Relaxed structures from a DFT study of these cases:
- the reaction Mo(CO)6 → Mo(CO)5* + CO* on bare Mo(110)
- Mo(CO)6 adsorbed on bare Mo(110)

They can include metastable forms and reference structures, such as a clean host or a free molecule. Learned potentials proposed many of the starting structures, and made any amorphous part.

A slab (C6Mo65O6), relaxed in r2SCAN+rVV10 with the first 32 atoms held:
77
Lattice="10.8912 0 0 -3.6304 10.2683 0 0 0 27.5" pbc="T T F"
Mo 0.908 1.284 6
Mo 3.63 1.284 6
Mo 6.353 1.284 6
Mo 9.076 1.284 6
Mo 0 3.851 6
Mo 2.723 3.851 6
Mo 5.446 3.851 6
Mo 8.168 3.851 6
Mo -0.908 6.418 6
Mo 1.815 6.418 6
Mo 4.538 6.418 6
Mo 7.261 6.418 6
Mo -1.815 8.985 6
Mo 0.908 8.985 6
Mo 3.63 8.985 6
Mo 6.353 8.985 6
Mo 0 0 8.223
Mo 2.723 0 8.223
Mo 5.446 0 8.223
Mo 8.168 0 8.223
Mo -0.908 2.567 8.223
Mo 1.815 2.567 8.223
Mo 4.538 2.567 8.223
Mo 7.261 2.567 8.223
Mo -1.815 5.134 8.223
Mo 0.908 5.134 8.223
Mo 3.63 5.134 8.223
Mo 6.353 5.134 8.223
Mo -2.723 7.701 8.223
Mo 0 7.701 8.223
Mo 2.723 7.701 8.223
Mo 5.446 7.701 8.223
Mo 6.359 1.313 10.434
Mo 9.075 1.288 10.449
Mo -0.023 3.811 10.43
Mo 2.68 3.812 10.426
Mo -0.937 6.373 10.397
Mo 4.541 6.448 10.433
Mo 3.643 9.016 10.42
Mo 6.381 9.012 10.43
Mo 0.916 1.241 10.456
Mo 3.636 1.273 10.507
Mo 5.412 3.869 10.493
Mo 8.129 3.852 10.459
Mo 1.814 6.404 10.484
Mo 7.246 6.426 10.471
Mo -1.775 8.961 10.482
Mo 0.932 8.984 10.461
Mo 8.17 0.024 12.549
Mo 9.971 2.547 12.553
Mo 4.58 2.606 12.619
Mo 7.208 2.61 12.589
Mo 0.742 5.043 12.63
Mo 8.993 5.136 12.585
Mo 3.58 5.157 12.629
Mo -0.01 7.554 12.627
Mo -2.662 7.707 12.577
Mo 5.444 7.771 12.607
Mo -3.576 10.263 12.565
Mo 2.751 0.021 12.707
Mo 5.506 0.01 12.665
Mo 1.812 2.513 12.662
Mo 6.416 5.197 12.719
Mo 2.825 7.817 12.693
C 1.121 8.571 13.948
C 2.127 4.373 14.022
C 4.246 6.529 13.986
O 3.098 3.436 14.186
O 5.523 6.581 14.391
O 0.724 9.789 14.384
Mo 2.108 6.486 14.887
C 0.29 6.237 15.765
C 3.12 5.368 16.227
C 2.491 8.019 16.154
O -0.702 6.096 16.319
O 2.733 8.879 16.865
O 3.715 4.757 16.984

A slab (C6Mo65O6), relaxed in r2SCAN+rVV10 with the first 32 atoms held:
77
Lattice="10.8912 0 0 -3.6304 10.2683 0 0 0 27.5" pbc="T T F"
Mo 0.908 1.284 6
Mo 3.63 1.284 6
Mo 6.353 1.284 6
Mo 9.076 1.284 6
Mo 0 3.851 6
Mo 2.723 3.851 6
Mo 5.446 3.851 6
Mo 8.168 3.851 6
Mo -0.908 6.418 6
Mo 1.815 6.418 6
Mo 4.538 6.418 6
Mo 7.261 6.418 6
Mo -1.815 8.985 6
Mo 0.908 8.985 6
Mo 3.63 8.985 6
Mo 6.353 8.985 6
Mo 0 0 8.223
Mo 2.723 0 8.223
Mo 5.446 0 8.223
Mo 8.168 0 8.223
Mo -0.908 2.567 8.223
Mo 1.815 2.567 8.223
Mo 4.538 2.567 8.223
Mo 7.261 2.567 8.223
Mo -1.815 5.134 8.223
Mo 0.908 5.134 8.223
Mo 3.63 5.134 8.223
Mo 6.353 5.134 8.223
Mo -2.723 7.701 8.223
Mo 0 7.701 8.223
Mo 2.723 7.701 8.223
Mo 5.446 7.701 8.223
Mo 0.913 1.313 10.434
Mo 3.63 1.288 10.449
Mo 5.423 3.812 10.43
Mo 8.126 3.812 10.426
Mo -0.905 6.448 10.433
Mo 4.509 6.374 10.398
Mo -1.803 9.017 10.42
Mo 0.935 9.012 10.429
Mo 6.361 1.241 10.456
Mo 9.081 1.273 10.506
Mo -0.034 3.87 10.494
Mo 2.684 3.852 10.459
Mo 1.801 6.426 10.471
Mo 7.26 6.404 10.483
Mo 3.671 8.961 10.482
Mo 6.378 8.984 10.461
Mo 2.724 0.024 12.549
Mo 4.525 2.547 12.552
Mo -0.865 2.605 12.619
Mo 1.762 2.609 12.588
Mo 6.187 5.043 12.631
Mo 3.547 5.136 12.585
Mo 9.025 5.156 12.631
Mo 5.437 7.553 12.627
Mo 2.784 7.707 12.577
Mo -0.001 7.772 12.607
Mo 1.869 10.263 12.564
Mo 0.059 0.009 12.665
Mo 8.195 0.022 12.706
Mo 7.258 2.511 12.663
Mo 0.97 5.197 12.72
Mo -2.617 7.816 12.692
C 6.577 8.563 13.949
C 7.572 4.374 14.023
C -1.196 6.526 13.986
O 8.544 3.438 14.185
O 0.082 6.581 14.389
O 6.168 9.78 14.382
Mo 7.556 6.489 14.888
C 5.739 6.244 15.769
C 8.566 5.368 16.228
C 7.946 8.02 16.153
O 4.748 6.107 16.325
O -2.699 8.879 16.864
O 9.16 4.756 16.985

A slab (C6Mo65O6), relaxed in r2SCAN+rVV10 with the first 32 atoms held:
77
Lattice="10.8912 0 0 -3.6304 10.2683 0 0 0 27.5" pbc="T T F"
Mo 0.908 1.284 6
Mo 3.63 1.284 6
Mo 6.353 1.284 6
Mo 9.076 1.284 6
Mo 0 3.851 6
Mo 2.723 3.851 6
Mo 5.446 3.851 6
Mo 8.168 3.851 6
Mo -0.908 6.418 6
Mo 1.815 6.418 6
Mo 4.538 6.418 6
Mo 7.261 6.418 6
Mo -1.815 8.985 6
Mo 0.908 8.985 6
Mo 3.63 8.985 6
Mo 6.353 8.985 6
Mo 0 0 8.223
Mo 2.723 0 8.223
Mo 5.446 0 8.223
Mo 8.168 0 8.223
Mo -0.908 2.567 8.223
Mo 1.815 2.567 8.223
Mo 4.538 2.567 8.223
Mo 7.261 2.567 8.223
Mo -1.815 5.134 8.223
Mo 0.908 5.134 8.223
Mo 3.63 5.134 8.223
Mo 6.353 5.134 8.223
Mo -2.723 7.701 8.223
Mo 0 7.701 8.223
Mo 2.723 7.701 8.223
Mo 5.446 7.701 8.223
Mo 3.651 1.309 10.426
Mo 6.376 1.314 10.432
Mo 2.741 3.874 10.434
Mo -0.948 6.376 10.413
Mo 7.252 6.374 10.443
Mo 6.322 8.949 10.395
Mo -1.816 8.993 10.441
Mo 0.928 1.287 10.456
Mo 9.108 1.266 10.478
Mo 0.004 3.837 10.49
Mo 8.193 3.813 10.472
Mo 5.449 3.863 10.46
Mo 1.789 6.437 10.477
Mo 4.505 6.428 10.458
Mo 0.905 8.999 10.455
Mo 3.605 8.995 10.474
Mo 6.329 5.136 12.543
Mo 8.219 0.009 12.578
Mo 5.445 0.089 12.621
Mo 4.546 2.573 12.565
Mo 7.309 2.553 12.569
Mo 0.929 5.169 12.574
Mo 3.596 5.17 12.578
Mo -0.084 7.608 12.617
Mo 5.373 7.72 12.57
Mo 8.084 7.694 12.564
Mo 7.223 10.155 12.615
Mo 2.806 0.073 12.692
Mo -0.862 2.605 12.739
Mo 1.896 2.562 12.653
Mo -1.744 5.058 12.737
Mo 2.742 7.747 12.73
C 1.151 0.839 13.947
C 0.563 9.042 13.932
C -1.977 6.878 14.282
O 1.851 9.104 14.337
O 0.748 2.065 14.369
O -1.96 5.733 14.791
Mo -1.536 8.997 14.916
C 7.609 8.885 15.947
C 2.746 0.233 16.109
C -0.54 7.781 16.159
O 6.64 8.8 16.546
O 3.136 1.073 16.774
O 0.035 7.083 16.856

A slab (C6Mo65O6), relaxed in r2SCAN+rVV10 with the first 32 atoms held:
77
Lattice="10.8912 0 0 -3.6304 10.2683 0 0 0 27.5" pbc="T T F"
Mo 0.908 1.284 6
Mo 3.63 1.284 6
Mo 6.353 1.284 6
Mo 9.076 1.284 6
Mo 0 3.851 6
Mo 2.723 3.851 6
Mo 5.446 3.851 6
Mo 8.168 3.851 6
Mo -0.908 6.418 6
Mo 1.815 6.418 6
Mo 4.538 6.418 6
Mo 7.261 6.418 6
Mo -1.815 8.985 6
Mo 0.908 8.985 6
Mo 3.63 8.985 6
Mo 6.353 8.985 6
Mo 0 0 8.223
Mo 2.723 0 8.223
Mo 5.446 0 8.223
Mo 8.168 0 8.223
Mo -0.908 2.567 8.223
Mo 1.815 2.567 8.223
Mo 4.538 2.567 8.223
Mo 7.261 2.567 8.223
Mo -1.815 5.134 8.223
Mo 0.908 5.134 8.223
Mo 3.63 5.134 8.223
Mo 6.353 5.134 8.223
Mo -2.723 7.701 8.223
Mo 0 7.701 8.223
Mo 2.723 7.701 8.223
Mo 5.446 7.701 8.223
Mo 3.623 1.242 10.413
Mo 8.161 3.869 10.434
Mo 7.283 6.434 10.422
Mo -1.83 8.974 10.436
Mo 3.612 8.985 10.439
Mo 6.347 8.989 10.441
Mo 0.907 1.27 10.451
Mo 6.352 1.288 10.49
Mo 9.054 1.309 10.461
Mo 2.718 3.848 10.462
Mo -0.002 3.853 10.46
Mo 5.456 3.851 10.459
Mo -0.891 6.416 10.464
Mo 1.832 6.411 10.457
Mo 4.551 6.407 10.473
Mo 0.893 8.987 10.468
Mo 8.16 7.693 12.546
Mo 0.031 0.001 12.584
Mo 4.402 2.535 12.598
Mo 1.775 2.603 12.58
Mo 9.966 2.6 12.57
Mo 0.965 5.128 12.6
Mo 9.033 5.138 12.585
Mo 6.426 5.153 12.612
Mo 0.033 7.684 12.564
Mo 2.745 7.711 12.578
Mo 5.449 7.716 12.557
Mo 4.651 10.224 12.61
Mo -0.965 10.266 12.643
Mo 3.625 5.183 12.715
Mo 1.863 10.261 12.701
Mo 7.233 2.588 12.802
C 5.421 3.709 13.983
C 4.17 0.536 14.29
O 5.142 4.985 14.317
C 7.548 1.137 14.353
O 3.097 0.021 14.716
O 8.399 0.293 14.729
Mo 5.655 1.871 15.118
C 3.952 2.316 16.153
C 6.584 3.236 16.326
C 6.052 0.335 16.406
O 2.978 2.523 16.709
O 7.07 4.035 16.975
O 2.673 9.74 17.107

A slab (C6Mo65O6), relaxed in r2SCAN+rVV10 with the first 32 atoms held:
77
Lattice="10.8912 0 0 -3.6304 10.2683 0 0 0 27.5" pbc="T T F"
Mo 0.908 1.284 6
Mo 3.63 1.284 6
Mo 6.353 1.284 6
Mo 9.076 1.284 6
Mo 0 3.851 6
Mo 2.723 3.851 6
Mo 5.446 3.851 6
Mo 8.168 3.851 6
Mo -0.908 6.418 6
Mo 1.815 6.418 6
Mo 4.538 6.418 6
Mo 7.261 6.418 6
Mo -1.815 8.985 6
Mo 0.908 8.985 6
Mo 3.63 8.985 6
Mo 6.353 8.985 6
Mo 0 0 8.223
Mo 2.723 0 8.223
Mo 5.446 0 8.223
Mo 8.168 0 8.223
Mo -0.908 2.567 8.223
Mo 1.815 2.567 8.223
Mo 4.538 2.567 8.223
Mo 7.261 2.567 8.223
Mo -1.815 5.134 8.223
Mo 0.908 5.134 8.223
Mo 3.63 5.134 8.223
Mo 6.353 5.134 8.223
Mo -2.723 7.701 8.223
Mo 0 7.701 8.223
Mo 2.723 7.701 8.223
Mo 5.446 7.701 8.223
Mo 3.649 1.307 10.434
Mo -0.039 3.808 10.414
Mo 8.16 3.807 10.443
Mo -0.908 6.426 10.441
Mo 7.229 6.382 10.394
Mo 0.928 9.01 10.426
Mo 3.653 9.015 10.433
Mo 9.101 1.246 10.472
Mo 0.912 1.269 10.49
Mo 6.356 1.296 10.459
Mo 2.696 3.87 10.478
Mo 5.411 3.861 10.458
Mo 1.813 6.432 10.456
Mo 4.511 6.428 10.474
Mo -1.795 8.988 10.456
Mo 6.386 8.967 10.478
Mo 7.237 2.569 12.543
Mo 5.454 0.007 12.565
Mo 1.837 2.602 12.574
Mo 4.504 2.603 12.579
Mo 0.823 5.043 12.619
Mo 8.991 5.127 12.563
Mo 6.28 5.154 12.57
Mo 8.13 7.589 12.614
Mo 5.496 7.711 12.578
Mo 2.722 7.79 12.623
Mo 4.587 10.253 12.569
Mo 0.047 0.038 12.739
Mo -0.836 2.491 12.736
Mo 3.648 5.179 12.731
Mo 0.083 7.776 12.692
Mo -0.825 10.263 12.653
C 1.47 6.476 13.935
C -1.575 8.543 13.945
C -1.067 4.31 14.28
O 2.758 6.539 14.34
O -1.973 9.769 14.37
O -1.049 3.166 14.789
Mo -0.635 6.431 14.914
C 8.497 6.311 15.923
C 0.003 7.936 16.113
C 0.353 5.219 16.168
O 7.517 6.225 16.505
O 0.384 8.777 16.783
O 0.921 4.523 16.872

A slab (C6Mo65O6), relaxed in r2SCAN+rVV10 with the first 32 atoms held:
77
Lattice="10.8912 0 0 -3.6304 10.2683 0 0 0 27.5" pbc="T T F"
Mo 0.908 1.284 6
Mo 3.63 1.284 6
Mo 6.353 1.284 6
Mo 9.076 1.284 6
Mo 0 3.851 6
Mo 2.723 3.851 6
Mo 5.446 3.851 6
Mo 8.168 3.851 6
Mo -0.908 6.418 6
Mo 1.815 6.418 6
Mo 4.538 6.418 6
Mo 7.261 6.418 6
Mo -1.815 8.985 6
Mo 0.908 8.985 6
Mo 3.63 8.985 6
Mo 6.353 8.985 6
Mo 0 0 8.223
Mo 2.723 0 8.223
Mo 5.446 0 8.223
Mo 8.168 0 8.223
Mo -0.908 2.567 8.223
Mo 1.815 2.567 8.223
Mo 4.538 2.567 8.223
Mo 7.261 2.567 8.223
Mo -1.815 5.134 8.223
Mo 0.908 5.134 8.223
Mo 3.63 5.134 8.223
Mo 6.353 5.134 8.223
Mo -2.723 7.701 8.223
Mo 0 7.701 8.223
Mo 2.723 7.701 8.223
Mo 5.446 7.701 8.223
Mo 0.89 1.269 10.431
Mo 3.634 1.283 10.431
Mo 6.345 1.264 10.42
Mo 8.149 3.809 10.415
Mo 5.432 3.856 10.428
Mo 1.813 6.434 10.447
Mo 0.928 8.993 10.425
Mo 9.06 1.278 10.466
Mo -0.003 3.855 10.514
Mo 2.699 3.865 10.473
Mo -0.896 6.411 10.463
Mo 4.534 6.422 10.463
Mo 7.254 6.42 10.465
Mo -1.804 8.967 10.456
Mo 3.652 8.981 10.464
Mo 6.36 8.969 10.462
Mo 1.82 10.264 12.535
Mo 2.746 0.057 12.568
Mo 8.25 0.063 12.633
Mo 1.974 2.493 12.624
Mo 4.634 2.552 12.588
Mo 7.157 2.601 12.579
Mo 8.915 5.083 12.612
Mo 3.607 5.165 12.555
Mo 6.291 5.182 12.593
Mo 0.066 7.673 12.601
Mo 2.706 7.726 12.591
Mo 5.503 7.744 12.596
Mo -3.512 10.213 12.567
Mo -2.718 7.754 12.726
Mo -0.689 2.593 12.825
Mo 0.885 5.162 12.848
C 8.53 3.272 14.05
C -0.953 6.307 14.011
O 8.49 1.861 14.074
C 0.686 3.423 14.201
O -1.236 7.577 14.331
O 1.962 3.716 14.368
Mo -0.98 4.474 15.171
C 8.527 5.524 16.226
C 0.435 5.397 16.326
C 9.716 2.943 16.53
O 7.757 6.15 16.794
O 1.238 5.902 16.962
O 9.574 2.1 17.284

A slab (C6Mo65O6), relaxed in r2SCAN+rVV10 with the first 32 atoms held:
77
Lattice="10.8912 0 0 -3.6304 10.2683 0 0 0 27.5" pbc="T T F"
Mo 0.908 1.284 6
Mo 3.63 1.284 6
Mo 6.353 1.284 6
Mo 9.076 1.284 6
Mo 0 3.851 6
Mo 2.723 3.851 6
Mo 5.446 3.851 6
Mo 8.168 3.851 6
Mo -0.908 6.418 6
Mo 1.815 6.418 6
Mo 4.538 6.418 6
Mo 7.261 6.418 6
Mo -1.815 8.985 6
Mo 0.908 8.985 6
Mo 3.63 8.985 6
Mo 6.353 8.985 6
Mo 0 0 8.223
Mo 2.723 0 8.223
Mo 5.446 0 8.223
Mo 8.168 0 8.223
Mo -0.908 2.567 8.223
Mo 1.815 2.567 8.223
Mo 4.538 2.567 8.223
Mo 7.261 2.567 8.223
Mo -1.815 5.134 8.223
Mo 0.908 5.134 8.223
Mo 3.63 5.134 8.223
Mo 6.353 5.134 8.223
Mo -2.723 7.701 8.223
Mo 0 7.701 8.223
Mo 2.723 7.701 8.223
Mo 5.446 7.701 8.223
Mo 6.335 1.254 10.421
Mo 5.432 3.827 10.429
Mo 8.14 3.815 10.408
Mo -0.883 6.457 10.408
Mo -1.798 9.005 10.429
Mo 0.929 9.012 10.421
Mo 0.888 1.303 10.471
Mo 3.612 1.297 10.458
Mo 9.06 1.284 10.483
Mo 0.006 3.846 10.476
Mo 2.697 3.862 10.471
Mo 1.809 6.433 10.483
Mo 4.561 6.391 10.459
Mo 7.265 6.414 10.488
Mo 3.667 8.959 10.475
Mo 6.385 8.972 10.459
Mo 5.442 0.002 12.537
Mo -1.786 5.113 12.506
Mo 0.021 0.003 12.585
Mo 2.729 0.01 12.565
Mo 1.726 2.629 12.626
Mo 4.53 2.557 12.565
Mo 7.2 2.55 12.603
Mo 3.633 5.113 12.586
Mo 2.774 7.699 12.574
Mo -0.004 7.763 12.603
Mo 4.557 10.221 12.574
Mo 9.966 2.526 12.713
Mo 6.285 5.051 12.678
Mo 0.941 5.164 12.713
Mo -2.668 7.793 12.678
Mo 5.5 7.663 12.776
C 7.933 4.085 13.962
C -1.207 6.56 13.963
O 8.396 2.886 14.348
O 0.077 6.525 14.349
C 4.456 8.403 14.331
Mo 7.652 6.14 14.743
O 3.957 8.757 15.335
C 5.83 5.706 15.565
C 7.459 8 15.572
O 4.849 5.476 16.115
O 7.353 8.999 16.126
C 8.647 5.432 16.376
O -1.652 5.01 17.253
